Relaxed surfaces of CaPtAl3 (I4mm)

Miller indices refer to the conventional cell with roughly a = 4.2 Å, c = 11.0 Å. A slab's termination, or an adsorbate's site, needn't be the most stable one. Unless it was free, the lattice is the bulk crystal's, which may come from another functional.

A (112) slab (18 Al, 6 Ca and 6 Pt atoms), relaxed in r2SCAN with the first 10 atoms held:
30
Lattice="5.9788 0 0 0 6.2511 0 0 0 29.3203" pbc="T T F"
Pt 0 0.713 12.761
Ca 2.989 1.883 13.398
Al 1.495 5.073 13.433
Al 4.484 5.073 13.433
Al 0 2.867 13.934
Pt 2.989 5.534 15.386
Ca 0 0.454 16.024
Al 1.495 3.643 16.058
Al 4.484 3.643 16.058
Al 2.989 1.438 16.559
Pt 0 3.384 7.813
Ca 2.989 4.612 8.181
Al 1.559 1.575 8.271
Al 4.42 1.575 8.271
Al 0 5.697 8.515
Pt 2.989 2.109 10.221
Ca 0 3.314 10.749
Al 1.457 0.195 10.786
Al 4.522 0.195 10.786
Al 2.989 4.297 11.319
Pt 0 4.03 18.018
Ca 2.989 5.236 18.592
Al 1.525 2.169 18.744
Al 4.453 2.169 18.744
Al 0 6.2 19.136
Pt 2.989 2.612 20.743
Ca 0 3.811 21.22
Al 1.444 0.723 21.291
Al 4.535 0.723 21.291
Al 2.989 4.822 21.759

A (101) slab (24 Al, 8 Ca and 8 Pt atoms), relaxed in r2SCAN with the first 18 atoms held:
40
Lattice="6.2511 0 0 2.8592 7.9572 0 0 0 30.8012" pbc="T T F"
Al 1.681 1.642 12.468
Al 3.111 5.621 12.468
Pt 3.572 3.209 12.949
Pt 5.002 7.187 12.949
Al 5.727 2.435 13.831
Al 7.156 6.413 13.831
Al 1.681 3.888 14.441
Al 3.111 7.867 14.441
Ca 3.313 1.056 15.401
Ca 4.742 5.034 15.401
Al 6.503 2.156 16.413
Al 7.932 6.134 16.413
Pt 2.142 3.722 16.894
Pt 3.572 7.701 16.894
Al 4.297 2.948 17.776
Al 5.727 6.927 17.776
Al 5.073 0.423 18.386
Al 6.503 4.402 18.386
Ca 6.11 0.064 7.75
Al 3.118 1.134 8.596
Al 4.673 5.057 8.64
Pt 4.978 2.66 9.048
Pt 6.412 6.728 9.003
Al 0.934 2.023 9.828
Al 2.285 5.806 9.798
Al 3.13 3.37 10.522
Al 4.504 7.365 10.502
Ca 4.762 0.52 11.446
Ca 6.178 4.534 11.496
Ca 1.851 1.575 19.319
Ca 3.296 5.552 19.333
Al 6.464 6.691 20.309
Al 5.066 2.649 20.416
Pt 5.606 0.209 20.84
Pt 6.907 4.284 20.874
Al 2.756 3.377 21.795
Al 4.361 7.527 21.878
Al 3.679 0.968 22.135
Al 4.905 4.918 22.192
Ca 8.039 6.086 22.996

A (103) slab (18 Al, 6 Ca and 6 Pt atoms), relaxed in r2SCAN with the first 10 atoms held:
30
Lattice="4.2276 0 0 -2.1138 8.3877 0 0 0 30.239" pbc="T T F"
Al 0 3.781 13.044
Al 0 1.072 13.144
Ca 0 7.128 13.681
Pt 2.114 4.657 14.057
Al 2.114 2.183 14.428
Al 0 0.584 15.811
Al 2.114 6.263 15.912
Ca 0 3.931 16.448
Pt 2.114 1.461 16.824
Al 0 7.374 17.195
Al 0.002 7.556 7.589
Al 2.116 1.821 7.701
Ca 2.115 5.131 8.204
Pt 0.002 2.732 8.555
Al 0.002 0.234 8.859
Al 0.001 7.017 10.253
Al 0.001 4.31 10.4
Ca 2.114 1.964 10.944
Pt 2.115 7.877 11.265
Al 2.114 5.403 11.673
Al 2.114 5.815 18.579
Al 2.114 3.097 18.656
Ca 0 0.74 19.134
Pt 0 6.71 19.649
Al 0 4.227 19.866
Al 2.114 2.637 21.376
Al -0.001 8.327 21.524
Ca 2.114 5.933 21.937
Pt 0 3.592 22.199
Al 0 1.137 22.477

A (100) slab (18 Al, 6 Ca and 6 Pt atoms), relaxed in r2SCAN:
30
Lattice="4.2276 0 0 0 10.9799 0 0 0 25.5891" pbc="T T F"
Al 0 6.446 7.369
Al 2.114 2.788 7.517
Pt 0 3.993 7.59
Al 2.114 8.046 7.585
Ca 0 10.944 7.641
Pt 2.114 9.598 9.497
Ca 2.114 5.378 9.61
Al 0 8.178 9.56
Al 2.114 1.064 9.659
Al 0 2.746 9.706
Al 2.114 8.28 11.637
Al 0 6.548 11.718
Ca 0 10.911 11.748
Al 2.114 2.761 11.776
Pt 0 4.099 11.801
Ca 2.114 5.421 13.841
Al 0 8.251 13.813
Pt 2.114 9.589 13.788
Al 2.114 1.058 13.871
Al 0 2.79 13.952
Al 0 6.554 15.93
Al 2.114 8.236 15.883
Al 2.114 2.688 16.029
Ca 0 10.868 15.98
Pt 0 4.108 16.092
Ca 2.114 5.454 17.948
Al 0 2.556 18.004
Pt 2.114 9.483 17.999
Al 0 8.278 18.072
Al 2.114 0.956 18.22
